Relaxed structures from a DFT study of an O vacancy near the interface of amorphous Al2O3 on amorphous In3GaZn2O8

They can include metastable forms and reference structures, such as a clean host or a free molecule. Learned potentials proposed many of the starting structures, and made any amorphous part.

A periodic cell (Al52Ga10In30O157Zn20, charge +1, net moment 1 μB), relaxed in r2SCAN:
269
Lattice="11 0 0 0 11 0 0 0 26.1985" pbc="T T T"
O 0.339 10.055 0.217
O 7.526 9.458 0.26
In 8.242 3.513 0.386
In 2.548 3.724 0.649
O 5.534 7.145 0.637
Zn 6.924 0.226 0.812
Zn 3.595 0.32 0.784
O 9.232 5.165 1.032
Ga 5.72 5.253 1.052
In 3.464 7.446 1.123
In 9.388 9.1 1.086
O 5.956 3.188 1.155
O 1.312 7.711 1.179
O 3.84 5.202 1.433
In 0.101 5.999 1.454
Zn 0.041 2.416 1.637
O 9.171 2.245 1.717
O 3.265 9.663 1.769
O 3.279 2.024 1.929
Zn 1.325 9.709 1.964
O 1.027 3.97 2.314
O 5.843 0.129 2.435
O 9.448 7.479 2.417
O 0.852 0.781 2.583
O 8.848 10.518 2.575
Zn 8.446 5.733 2.713
In 5.317 2.127 2.8
O 6.518 5.612 2.764
O 3.936 7.239 3.2
Zn 4.079 5.166 3.424
Ga 10.31 0.092 3.528
Ga 2.322 1.534 3.486
Zn 8.858 2.759 3.525
O 0.227 9.43 3.639
In 4.262 9.455 3.607
O 0.559 6.494 3.679
O 7.15 1.995 3.949
O 9.437 4.527 4.063
Ga 10.181 7.734 4.126
In 7.254 10.718 4.133
O 4.661 3.506 4.238
O 6.153 8.941 4.183
O 3.537 0.377 4.31
Zn 2.317 7.106 4.337
In 0.621 4.411 4.381
In 6.38 6.907 4.543
O 10.032 1.535 4.592
O 1.759 2.554 4.926
O 2.619 5.268 4.864
O 8.515 7.155 5.019
O 2.97 8.695 5.274
Zn 1.189 9.454 5.355
In 6.32 2.92 5.625
O 8.846 10.204 5.556
O 6.795 5.029 5.678
O 10.833 8.098 5.916
O 6.329 0.504 5.99
Zn 4.294 0.546 6.076
In 8.9 5.057 6.071
In 3.169 3.826 6.163
O 5.218 7.052 6.306
In 9.13 1.103 6.447
O 0.079 4.763 6.461
Zn 1.225 1.49 6.555
O 4.588 2.398 6.705
O 8.139 3.019 6.758
In 8.851 8.467 6.832
O 1.263 10.594 6.834
Zn 0.34 6.578 7.054
In 3.91 8.303 7.207
Zn 5.825 5.558 7.321
O 10.65 1.848 7.563
O 9.332 6.495 7.647
O 4.272 10.388 7.689
O 2.171 2.747 7.753
O 1.793 7.762 7.926
O 4.118 4.819 8.046
In 6.404 10.816 8.004
O 7.223 8.855 8.072
Ga 1.001 9.5 8.262
O 8.304 0.655 8.362
In 0.291 3.392 8.748
In 4.013 2.722 8.763
O 10.226 9.28 8.831
In 7.748 2.842 8.865
O 6.802 4.899 8.897
O 5.915 1.863 9.098
Zn 8.594 5.709 9.259
O 4.503 8.094 9.293
Zn 2.003 6.638 9.509
O 9.37 3.951 9.642
O 1.512 4.705 9.731
O 1.811 10.122 9.769
In 3.872 10.088 9.906
In 9.509 0.177 10.001
In 6.593 8.25 9.993
In 4.9 5.165 10.121
O 5.987 10.328 10.21
O 3.464 1.428 10.343
O 10.874 1.714 10.356
O 8.525 7.297 10.414
Ga 10.187 8.159 10.394
Zn 1.507 0.836 10.589
O 0.542 7.069 10.795
Zn 6.238 1.156 10.921
O 8.092 1.598 10.874
O 3.255 6.267 11.058
O 6.061 6.513 11.21
O 9.879 9.65 11.517
In 9.39 2.951 11.728
In 1.514 5.23 11.804
O 3.707 9.624 12.037
Ga 3.49 2.136 12.097
Zn 7.918 6.364 12.111
In 4.462 7.539 12.227
O 0.025 3.918 12.398
O 2.087 0.997 12.482
O 8.043 4.488 12.493
O 3.155 3.84 12.613
O 6.223 8.677 12.619
O 5.178 1.383 12.662
Zn 5.347 10.364 12.929
O 9.992 1.431 13.313
Ga 9.915 8.994 13.255
O 8.681 7.6 13.43
In 2.357 9.481 13.622
Ga 0.77 1.343 13.69
O 0.589 8.328 13.687
O 3.383 7.558 13.948
O 1.095 5.565 14.017
O 5.699 3.93 14.126
Al 0.04 4.17 14.128
Al 7.588 4.217 14.18
Ga 5.91 2.105 14.265
Zn 3.838 4.492 14.287
O 7.698 2.423 14.472
In 7.139 8.552 14.526
O 6.306 10.543 14.633
O 1.008 2.833 14.728
O 1.164 10.857 14.672
O 9.37 9.908 14.796
O 9.485 4.517 14.884
Al 0.775 7.038 14.884
In 9.12 1.057 15.215
O 7.298 5.686 15.272
O 3.071 9.4 15.678
O 4.049 5.764 15.81
O 10.216 7.215 15.783
Al 3.639 7.645 15.796
O 5.203 1.591 15.924
Al 8.987 5.931 15.876
O 5.627 7.688 15.876
O 1.923 6.899 16.188
Al 6.105 0.079 16.296
O 3.004 3.534 16.261
Al 5.781 5.849 16.31
Al 9.775 8.919 16.266
Al 1.81 10.483 16.315
Al 1.234 2.628 16.512
O 8.076 8.464 16.577
O 10.382 2.058 16.659
Al 2.359 5.2 16.656
O 7.79 0.398 16.776
O 2.067 1.125 16.878
Al 4.512 2.891 16.97
O 0.632 4.309 17.005
O 0.262 9.675 16.964
O 5.736 4.183 17.158
Al 9.772 3.554 17.409
O 8.879 5.125 17.444
O 5.475 9.834 17.361
Al 6.537 8.266 17.451
O 8.026 2.867 17.828
O 3.853 7.737 17.831
O 6.619 6.406 17.908
Al 7.258 4.454 18.07
O 2.573 10.23 18.204
Al 7.894 1.213 18.346
Al 4.079 9.386 18.336
O 2.536 5.301 18.415
O 4.192 2.049 18.46
Al 2.526 1.124 18.715
Al 0.81 9.603 18.698
O 1.409 2.575 18.781
Al 2.705 6.957 18.93
Al 1.102 4.377 19.079
O 6.44 0.597 19.154
O 10.178 3.487 19.188
O 1.316 7.984 19.167
O 6.802 8.549 19.215
O 10.142 9.09 19.314
O 9.314 0.875 19.358
O 0.016 5.745 19.445
Al 10.872 1.848 19.543
O 0.784 0.211 19.56
Al 7.19 6.812 19.658
O 7.48 4.754 19.831
Al 10.644 7.431 19.917
Al 5.058 1.557 19.969
Al 9.411 5.036 19.971
O 8.9 6.808 20.02
O 4.506 9.367 20.13
Al 6.353 9.995 20.282
Al 9.452 10.355 20.279
O 3.333 0.886 20.393
O 3.411 6.783 20.536
O 5.91 6.404 20.846
O 1.822 4.313 20.89
O 5.897 2.849 20.962
O 7.938 10.219 21.072
O 0.422 1.911 21.276
Al 6.109 4.653 21.308
Al 4.798 7.772 21.291
O 5.543 0.379 21.386
Al 0.928 0.196 21.481
Al 3.769 10.491 21.483
O 9.807 4.636 21.647
Al 2.918 5.505 21.637
O 0.118 7.428 21.634
O 2.051 9.828 21.551
O 10.38 10.422 21.756
O 6.135 8.794 21.96
Al 1.353 3.104 22.091
O 4.339 4.585 22.201
Al 6.474 1.692 22.302
Al 1.67 8.156 22.396
Al 0.082 5.76 22.544
O 3.595 8.263 22.585
O 8.139 2.277 22.696
Al 7.521 9.572 22.659
O 7.153 4.853 22.822
O 1.863 6.303 22.805
O 2.743 2.414 23.003
Al 8.781 4.069 22.978
O 0.621 4.048 23.342
O 3.953 10.91 23.298
O 0.993 0.423 23.445
Al 10.412 9.987 23.447
Al 4.115 3.411 23.516
O 8.939 8.89 23.479
O 7.001 0.075 23.58
O 5.556 2.391 23.689
O 9.799 5.883 23.795
Al 2.629 0.863 23.89
O 0.712 8.8 23.871
O 4.958 6.412 24.098
Al 6.512 5.747 24.236
Al 4.094 7.883 24.219
Al 8.495 1.465 24.264
Al 9.204 7.372 24.435
Al 5.378 10.78 24.358
O 9.802 0.306 24.585
O 9.313 3.347 24.604
O 5.339 9.075 24.823
O 7.508 7.1 24.855
Al 0.04 3.843 24.972
O 3.975 3.382 25.302
Al 0.507 0.597 25.37
O 2.774 8.027 25.364
O 2.328 0.616 25.57
Al 5.651 2.573 25.595
O 6.562 4.589 25.578
Al 0.98 8.391 25.637
O 7.426 1.772 25.663
O 5.155 0.748 25.835
O 10.221 7.768 25.814
Al 6.502 8.195 25.839
O 0.43 2.323 25.875
O 0.991 4.936 25.989

A periodic cell (Al52Ga10In30O157Zn20, charge +1, net moment 1 μB), relaxed in r2SCAN:
269
Lattice="11 0 0 0 11 0 0 0 26.1985" pbc="T T T"
O 0.364 10.112 0.202
In 8.284 3.485 0.332
O 7.523 9.442 0.263
In 2.525 3.748 0.599
O 5.556 7.1 0.601
Zn 6.883 0.195 0.833
Zn 3.569 0.36 0.78
Ga 5.718 5.212 1.044
O 9.246 5.163 0.99
In 3.494 7.451 1.12
In 9.383 9.136 1.126
O 5.952 3.165 1.162
O 1.343 7.752 1.186
O 3.842 5.187 1.433
In 0.101 6.046 1.429
Zn 0.018 2.519 1.581
O 9.159 2.259 1.753
O 3.264 9.701 1.762
O 3.28 2.065 1.913
Zn 1.323 9.728 1.953
O 1.016 4.039 2.283
O 9.4 7.487 2.427
O 5.819 0.151 2.455
O 0.815 0.852 2.53
O 8.804 10.555 2.604
Zn 8.43 5.71 2.669
In 5.308 2.142 2.829
O 6.5 5.579 2.76
O 3.964 7.247 3.184
Ga 2.3 1.558 3.437
Zn 4.078 5.171 3.421
Ga 10.302 0.182 3.462
Zn 8.832 2.773 3.56
O 0.547 6.539 3.643
O 0.171 9.491 3.595
In 4.257 9.512 3.604
O 7.128 2.027 4.014
O 9.395 4.547 4.044
Ga 10.148 7.745 4.126
O 6.151 8.948 4.122
In 7.217 10.735 4.154
O 3.51 0.442 4.316
O 4.608 3.477 4.307
In 0.593 4.472 4.343
Zn 2.313 7.122 4.276
In 6.367 6.926 4.519
O 9.996 1.497 4.687
O 1.681 2.579 4.841
O 2.628 5.294 4.862
O 8.493 7.166 5.05
O 2.936 8.722 5.192
Zn 1.164 9.496 5.289
In 6.263 2.933 5.703
O 6.733 5.05 5.672
O 8.619 10.209 5.766
O 6.181 0.524 5.947
O 10.826 8.144 5.879
Zn 4.157 0.633 6.143
In 3.153 3.742 6.056
In 8.863 5.098 6.069
O 5.26 7.19 6.317
Zn 0.979 1.521 6.409
O 0.027 4.802 6.375
In 8.964 1.145 6.51
O 8.092 3.086 6.835
O 1.372 10.656 6.751
O 4.571 2.445 6.949
In 8.879 8.43 6.89
Zn 0.393 6.587 7.037
In 3.793 8.3 7.149
Zn 5.758 5.641 7.299
O 1.97 2.807 7.55
O 9.425 6.517 7.645
O 4.239 10.354 7.65
O 10.549 1.531 7.747
In 6.373 10.542 7.811
O 1.753 7.82 7.868
O 4.123 4.954 8.223
Ga 0.974 9.578 8.16
O 7.287 8.748 8.273
O 7.935 0.819 8.382
O 6.944 5.106 8.793
O 10.213 9.313 8.788
In 3.569 2.959 8.921
In 0.242 3.168 8.87
In 7.582 2.995 8.961
Zn 8.741 5.768 9.267
O 4.232 8.132 9.339
O 9.404 3.945 9.64
Zn 2.479 7.245 9.711
O 1.763 10.034 9.752
In 9.386 0.202 9.853
In 3.854 10.178 9.873
O 5.576 3.006 9.962
O 1.86 3.83 10.007
In 5.201 5.164 10.091
O 5.945 10.529 10.085
O 3.404 1.334 10.311
In 6.833 8.444 10.308
Ga 10.394 8.164 10.37
O 10.788 1.616 10.458
O 8.736 7.289 10.5
O 0.755 6.96 10.585
Zn 1.401 0.684 10.659
O 8.02 1.645 10.842
Zn 6.126 1.334 10.908
O 3.441 6.095 11.089
O 6.197 6.564 11.247
O 10.012 9.633 11.494
In 1.656 5.07 11.68
In 9.394 2.9 11.758
O 3.728 9.584 12.022
Ga 3.43 2.066 12.068
Zn 8.086 6.296 12.124
In 4.54 7.524 12.215
O 10.977 4.039 12.358
O 2.055 0.904 12.5
O 8.028 4.437 12.485
O 6.336 8.811 12.463
O 5.11 1.369 12.714
O 3.15 3.74 12.67
Zn 5.331 10.4 12.919
Ga 9.957 8.988 13.234
O 9.98 1.434 13.338
O 8.7 7.604 13.436
O 0.626 8.267 13.649
In 2.385 9.457 13.621
Ga 0.755 1.287 13.72
O 3.48 7.564 13.941
O 5.695 3.966 14.139
Al 0.073 4.176 14.096
O 1.209 5.502 14.091
Al 7.592 4.205 14.181
Ga 5.865 2.145 14.264
Zn 3.808 4.489 14.294
O 7.667 2.41 14.478
In 7.174 8.559 14.507
O 6.272 10.474 14.637
O 0.993 2.803 14.713
O 1.143 10.796 14.685
O 9.506 4.513 14.848
O 9.384 9.892 14.78
Al 0.804 7 14.877
In 9.099 1.055 15.228
O 7.321 5.67 15.272
O 3.091 9.392 15.675
O 4.058 5.756 15.822
O 10.239 7.191 15.768
Al 3.67 7.639 15.8
O 5.19 1.577 15.918
Al 9.013 5.903 15.867
O 5.66 7.674 15.858
O 1.945 6.918 16.195
Al 9.795 8.895 16.25
Al 6.087 0.059 16.282
O 2.997 3.522 16.259
Al 5.798 5.828 16.297
Al 1.814 10.453 16.322
Al 1.231 2.613 16.502
Al 2.357 5.198 16.636
O 8.1 8.457 16.576
O 10.379 2.041 16.668
O 7.769 0.385 16.77
O 2.057 1.103 16.873
Al 4.506 2.879 16.969
O 0.627 4.288 17.025
O 0.267 9.648 16.974
O 5.742 4.162 17.158
Al 9.779 3.531 17.435
O 8.887 5.096 17.433
Al 6.558 8.253 17.442
O 5.484 9.818 17.364
O 8.029 2.841 17.841
O 3.878 7.725 17.828
O 6.634 6.388 17.901
Al 7.268 4.434 18.067
O 2.579 10.207 18.202
Al 7.891 1.185 18.35
Al 4.093 9.371 18.342
O 2.538 5.29 18.398
O 4.187 2.021 18.451
Al 2.518 1.097 18.712
Al 0.814 9.576 18.706
O 1.407 2.552 18.785
Al 2.723 6.942 18.916
Al 1.116 4.358 19.071
O 6.444 0.566 19.172
O 10.168 3.464 19.22
O 1.326 7.955 19.168
O 6.821 8.533 19.21
O 10.155 9.065 19.335
O 9.315 0.845 19.36
Al 10.873 1.824 19.546
O 0.022 5.712 19.48
O 0.79 0.19 19.563
Al 7.203 6.796 19.649
O 7.489 4.728 19.831
Al 10.658 7.406 19.932
Al 5.047 1.518 19.954
Al 9.416 5.016 20.013
O 8.909 6.786 20.029
O 4.52 9.344 20.133
Al 6.365 9.963 20.295
Al 9.458 10.331 20.292
O 3.342 0.846 20.388
O 3.438 6.763 20.517
O 5.925 6.384 20.835
O 5.889 2.823 20.933
O 1.852 4.286 20.866
O 7.948 10.194 21.092
O 0.424 1.896 21.279
Al 6.101 4.635 21.286
Al 4.813 7.747 21.285
O 5.54 0.344 21.404
Al 0.93 0.181 21.485
Al 3.767 10.449 21.499
Al 2.941 5.482 21.61
O 0.133 7.405 21.646
O 2.046 9.808 21.554
O 9.761 4.652 21.72
O 10.386 10.406 21.768
O 6.158 8.756 21.952
Al 1.382 3.084 22.075
O 4.356 4.558 22.178
Al 6.427 1.68 22.264
Al 1.687 8.14 22.402
Al 0.135 5.749 22.569
O 3.621 8.274 22.574
O 8.118 2.147 22.678
Al 7.55 9.5 22.666
O 7.149 4.78 22.801
O 1.921 6.302 22.783
Al 8.707 3.877 22.909
O 2.773 2.383 22.968
O 0.681 4.052 23.309
O 3.944 10.883 23.322
O 0.992 0.411 23.452
Al 4.126 3.393 23.501
O 8.979 8.85 23.489
Al 10.448 9.973 23.461
O 7.02 10.988 23.629
O 5.563 2.356 23.678
Al 2.627 0.865 23.894
O 0.739 8.784 23.88
O 10.091 5.931 23.983
O 5.006 6.399 24.045
Al 8.361 1.247 24.238
Al 6.545 5.702 24.223
Al 4.116 7.851 24.206
Al 5.368 10.737 24.375
Al 9.281 7.36 24.488
O 9.791 0.28 24.582
O 9.27 3.452 24.556
O 7.565 7.046 24.841
O 5.367 9.033 24.815
Al 10.966 4.055 24.907
O 3.987 3.384 25.28
Al 0.478 0.688 25.367
O 2.806 8.027 25.36
O 2.304 0.74 25.581
Al 5.654 2.57 25.599
O 6.554 4.536 25.559
O 7.424 1.737 25.663
Al 1.008 8.426 25.652
O 5.148 0.731 25.833
O 0.351 2.436 25.821
Al 6.539 8.15 25.822
O 10.236 7.829 25.885
O 1.027 5.017 25.969

A periodic cell (Al52Ga10In30O157Zn20), relaxed in r2SCAN:
269
Lattice="11 0 0 0 11 0 0 0 26.1985" pbc="T T T"
O 0.337 10.049 0.203
O 7.518 9.454 0.253
In 8.242 3.503 0.379
O 5.532 7.139 0.636
In 2.541 3.715 0.654
Zn 6.917 0.226 0.805
Zn 3.585 0.324 0.78
O 9.226 5.158 1.031
Ga 5.721 5.247 1.056
In 3.455 7.438 1.107
In 9.377 9.085 1.097
O 5.946 3.178 1.151
O 1.3 7.697 1.162
O 3.838 5.196 1.419
In 0.102 5.974 1.46
Zn 0.037 2.381 1.636
O 9.161 2.242 1.717
O 3.266 9.658 1.754
O 3.28 2.016 1.931
Zn 1.325 9.705 1.954
O 1.017 3.947 2.303
O 5.856 0.132 2.429
O 9.445 7.465 2.424
O 0.859 0.759 2.592
O 8.864 10.509 2.58
Zn 8.453 5.713 2.723
In 5.324 2.124 2.815
O 6.524 5.606 2.766
O 3.926 7.236 3.175
Zn 4.091 5.169 3.414
Ga 2.334 1.513 3.495
Zn 8.865 2.751 3.533
Ga 10.32 0.061 3.562
O 0.242 9.403 3.634
In 4.282 9.44 3.59
O 0.558 6.467 3.665
O 7.155 1.997 3.959
O 9.456 4.518 4.082
Ga 10.194 7.711 4.133
O 6.187 8.919 4.117
In 7.274 10.709 4.141
O 4.688 3.521 4.237
O 3.575 0.369 4.303
Zn 2.319 7.088 4.327
In 0.638 4.381 4.39
O 10.041 1.531 4.587
In 6.419 6.902 4.571
O 2.613 5.245 4.818
O 1.782 2.538 4.93
O 8.543 7.149 5.038
O 3.004 8.674 5.253
Zn 1.219 9.414 5.346
O 8.91 10.189 5.544
In 6.354 2.93 5.649
O 6.818 5.033 5.707
O 10.874 8.06 5.913
O 6.386 0.463 5.989
Zn 4.345 0.543 6.077
In 8.914 5.064 6.094
In 3.23 3.835 6.153
O 5.326 7.119 6.35
In 9.188 1.086 6.465
O 0.104 4.738 6.502
Zn 1.323 1.458 6.593
O 4.637 2.37 6.701
O 8.197 3.005 6.759
O 1.279 10.567 6.809
In 8.901 8.472 6.86
Zn 0.392 6.569 7.105
In 3.947 8.319 7.201
Zn 5.825 5.576 7.387
O 10.719 1.814 7.577
O 9.386 6.503 7.656
O 4.314 10.383 7.678
O 2.237 2.725 7.761
O 4.101 4.833 7.859
O 1.844 7.778 7.908
In 6.449 10.833 8.025
O 7.258 8.857 8.091
Ga 1.034 9.501 8.262
O 8.379 0.633 8.386
In 0.332 3.482 8.589
In 4.097 2.846 8.783
O 10.266 9.278 8.843
In 7.812 2.847 8.876
O 6.886 4.885 8.892
O 5.979 1.825 9.038
Zn 8.634 5.73 9.271
O 4.457 8.131 9.325
Zn 2.299 6.721 9.495
O 9.456 3.981 9.634
O 1.538 4.798 9.578
O 1.829 10.17 9.747
In 3.895 10.149 9.899
In 6.594 8.228 9.981
In 9.556 0.208 10.063
O 6.02 10.329 10.237
O 3.502 1.432 10.306
O 10.9 1.777 10.412
O 8.604 7.312 10.437
Ga 10.282 8.157 10.404
Zn 1.545 0.905 10.528
In 5.156 4.835 10.484
O 0.712 7.14 10.767
Zn 6.277 1.192 10.897
O 8.135 1.67 10.88
O 3.36 6.181 11.089
O 6.132 6.522 11.235
In 1.563 5.198 11.617
O 9.964 9.641 11.556
In 9.492 3.039 11.717
O 3.696 9.619 12.025
Ga 3.512 2.16 12.053
Zn 7.971 6.39 12.124
In 4.475 7.543 12.204
O 2.099 1.026 12.453
O 10.999 4.251 12.512
O 8.05 4.498 12.484
O 5.186 1.399 12.643
O 3.047 3.82 12.643
O 6.211 8.691 12.632
Zn 5.331 10.384 12.906
O 9.997 1.5 13.281
Ga 9.937 8.962 13.289
O 8.679 7.601 13.481
In 2.337 9.415 13.591
Ga 0.776 1.313 13.66
O 0.578 8.202 13.74
O 3.382 7.547 13.941
O 5.669 3.959 14.076
Al 7.578 4.235 14.169
Ga 5.882 2.133 14.251
Al 0.075 4.2 14.26
Zn 3.789 4.516 14.266
O 7.67 2.449 14.486
In 7.118 8.582 14.528
O 6.289 10.572 14.618
O 1.124 10.795 14.613
O 1.252 5.421 14.69
O 0.938 2.762 14.755
O 9.366 9.921 14.798
O 9.465 4.537 14.912
Al 0.763 7.067 15.08
In 9.103 1.082 15.188
O 7.265 5.681 15.285
O 3.104 9.451 15.638
O 3.997 5.785 15.782
Al 3.647 7.688 15.796
O 5.168 1.62 15.909
Al 8.945 5.932 15.912
O 10.169 7.232 15.887
O 5.604 7.696 15.862
Al 6.075 0.106 16.276
O 2.933 3.537 16.25
Al 5.729 5.853 16.301
Al 9.721 8.954 16.299
Al 1.793 10.471 16.27
O 1.948 7.101 16.355
Al 1.192 2.606 16.543
Al 2.229 5.24 16.486
O 8.021 8.508 16.583
O 10.324 2.021 16.688
O 7.762 0.411 16.757
O 2.039 1.101 16.855
O 0.244 9.688 16.948
Al 4.442 2.912 16.955
O 0.522 4.261 17.06
O 5.68 4.194 17.152
Al 9.727 3.537 17.423
Al 6.478 8.274 17.448
O 5.453 9.865 17.353
O 8.834 5.116 17.474
O 7.97 2.865 17.834
O 3.925 7.754 17.849
O 6.587 6.41 17.899
Al 7.205 4.453 18.068
O 2.554 10.22 18.196
Al 7.87 1.206 18.334
O 2.473 5.303 18.297
Al 4.072 9.406 18.341
O 4.16 2.042 18.442
Al 2.499 1.107 18.697
Al 0.796 9.595 18.678
O 1.373 2.551 18.75
Al 2.681 6.949 18.828
Al 1.075 4.377 19.003
O 6.419 0.597 19.157
O 10.123 3.462 19.206
O 1.299 7.979 19.154
O 6.769 8.554 19.212
O 9.286 0.857 19.35
O 10.116 9.08 19.284
O 10.988 5.731 19.435
Al 10.841 1.837 19.535
O 0.76 0.196 19.554
Al 7.163 6.815 19.644
O 7.436 4.757 19.829
Al 10.626 7.421 19.894
Al 5.033 1.562 19.953
Al 9.38 5.027 19.952
O 8.874 6.804 20
O 4.486 9.385 20.132
Al 6.333 10.001 20.281
Al 9.433 10.339 20.266
O 3.309 0.889 20.383
O 3.388 6.773 20.462
O 1.817 4.292 20.836
O 5.889 6.414 20.843
O 5.868 2.855 20.949
O 7.922 10.208 21.068
Al 4.762 7.774 21.25
O 0.409 1.9 21.265
Al 6.085 4.662 21.296
O 5.522 0.39 21.384
Al 0.913 0.187 21.47
O 2.042 9.823 21.548
Al 3.753 10.503 21.475
O 9.773 4.641 21.637
Al 2.895 5.503 21.572
O 0.084 7.433 21.616
O 10.366 10.407 21.743
O 6.1 8.8 21.953
Al 1.345 3.106 22.058
O 4.314 4.596 22.18
Al 6.445 1.705 22.289
Al 1.647 8.143 22.372
Al 0.052 5.757 22.52
O 3.571 8.222 22.566
O 8.116 2.269 22.683
Al 7.495 9.561 22.651
O 7.13 4.848 22.816
O 1.836 6.286 22.752
O 2.732 2.417 22.987
Al 8.757 4.058 22.966
O 0.602 4.038 23.315
O 3.935 10.901 23.293
O 0.983 0.415 23.437
Al 10.393 9.971 23.433
Al 4.095 3.428 23.506
O 8.917 8.88 23.466
O 6.985 0.067 23.579
O 5.539 2.404 23.679
O 9.791 5.886 23.789
Al 2.617 0.869 23.88
O 0.694 8.784 23.856
O 4.936 6.386 24.118
Al 8.468 1.443 24.248
Al 6.498 5.737 24.236
Al 4.079 7.862 24.202
Al 9.188 7.368 24.429
Al 5.361 10.767 24.351
O 9.785 0.293 24.566
O 9.298 3.346 24.588
O 7.492 7.094 24.845
O 5.325 9.06 24.81
Al 0.031 3.831 24.952
O 3.959 3.379 25.294
O 2.76 8.019 25.347
Al 0.494 0.588 25.354
O 2.318 0.627 25.561
Al 5.637 2.572 25.589
O 6.56 4.58 25.576
Al 0.964 8.383 25.627
O 7.414 1.766 25.653
O 5.142 0.743 25.821
O 10.2 7.773 25.807
Al 6.49 8.19 25.835
O 0.4 2.308 25.862
O 0.983 4.919 25.977
